Relaxed structures from a DFT study of Ir on Pt's site in Pt (Fm-3m)

They can include metastable forms and reference structures, such as a clean host or a free molecule. Learned potentials proposed many of the starting structures, and made any amorphous part.

A periodic cell (IrPt107, net moment 26.9 μB), relaxed in r2SCAN:
108
Lattice="0 0 11.821 11.821 0 0 0 11.821 0" pbc="T T T"
Pt 0.008 0 0
Pt 3.932 0 0
Ir 7.881 0 0
Pt 1.97 1.972 0
Pt 5.925 1.955 0
Pt 9.836 1.955 0
Pt 3.949 3.932 0
Pt 7.881 3.949 0
Pt 11.813 3.932 0
Pt 1.97 5.91 0
Pt 5.909 5.91 0
Pt 9.853 5.91 0
Pt 3.949 7.889 0
Pt 7.881 7.872 0
Pt 11.813 7.889 0
Pt 1.97 9.849 0
Pt 5.925 9.866 0
Pt 9.836 9.866 0
Pt 1.97 0 1.972
Pt 5.925 0 1.955
Pt 9.836 0 1.955
Pt 3.943 1.969 1.969
Pt 7.881 1.955 1.955
Pt 11.819 1.969 1.969
Pt 1.97 3.94 1.967
Pt 5.912 3.938 1.969
Pt 9.849 3.938 1.969
Pt 0 5.91 1.967
Pt 3.94 5.91 1.967
Pt 7.881 5.91 1.972
Pt 1.97 7.881 1.967
Pt 5.912 7.883 1.969
Pt 9.849 7.883 1.969
Pt 3.943 9.852 1.969
Pt 7.881 9.866 1.955
Pt 11.819 9.852 1.969
Pt 3.949 0 3.932
Pt 7.881 0 3.949
Pt 11.813 0 3.932
Pt 1.97 1.967 3.94
Pt 5.912 1.969 3.938
Pt 9.849 1.969 3.938
Pt 0 3.94 3.94
Pt 3.941 3.94 3.94
Pt 7.881 3.932 3.932
Pt 1.97 5.91 3.939
Pt 5.913 5.91 3.94
Pt 9.848 5.91 3.94
Pt 0 7.881 3.94
Pt 3.941 7.881 3.94
Pt 7.881 7.889 3.932
Pt 1.97 9.854 3.94
Pt 5.912 9.852 3.938
Pt 9.849 9.852 3.938
Pt 1.97 0 5.91
Pt 5.909 0 5.91
Pt 9.853 0 5.91
Pt 0 1.967 5.91
Pt 3.94 1.967 5.91
Pt 7.881 1.972 5.91
Pt 1.97 3.939 5.91
Pt 5.913 3.94 5.91
Pt 9.848 3.94 5.91
Pt 3.942 5.91 5.91
Pt 7.881 5.91 5.91
Pt 11.82 5.91 5.91
Pt 1.97 7.882 5.91
Pt 5.913 7.881 5.91
Pt 9.848 7.881 5.91
Pt 7.881 9.849 5.91
Pt 0 9.854 5.91
Pt 3.94 9.854 5.91
Pt 3.949 0 7.889
Pt 7.881 0 7.872
Pt 11.813 0 7.889
Pt 1.97 1.967 7.881
Pt 5.912 1.969 7.883
Pt 9.849 1.969 7.883
Pt 0 3.94 7.881
Pt 3.941 3.94 7.881
Pt 7.881 3.932 7.889
Pt 1.97 5.91 7.882
Pt 5.913 5.91 7.881
Pt 9.848 5.91 7.881
Pt 0 7.881 7.881
Pt 3.941 7.881 7.881
Pt 7.881 7.889 7.889
Pt 1.97 9.854 7.881
Pt 5.912 9.852 7.883
Pt 9.849 9.852 7.883
Pt 1.97 0 9.849
Pt 7.881 5.91 9.849
Pt 5.925 0 9.866
Pt 9.836 0 9.866
Pt 3.943 1.969 9.852
Pt 7.881 1.955 9.866
Pt 11.819 1.969 9.852
Pt 1.97 3.94 9.854
Pt 5.912 3.938 9.852
Pt 9.849 3.938 9.852
Pt 0 5.91 9.854
Pt 3.94 5.91 9.854
Pt 1.97 7.881 9.854
Pt 5.912 7.883 9.852
Pt 9.849 7.883 9.852
Pt 3.943 9.852 9.852
Pt 7.881 9.866 9.866
Pt 11.819 9.852 9.852
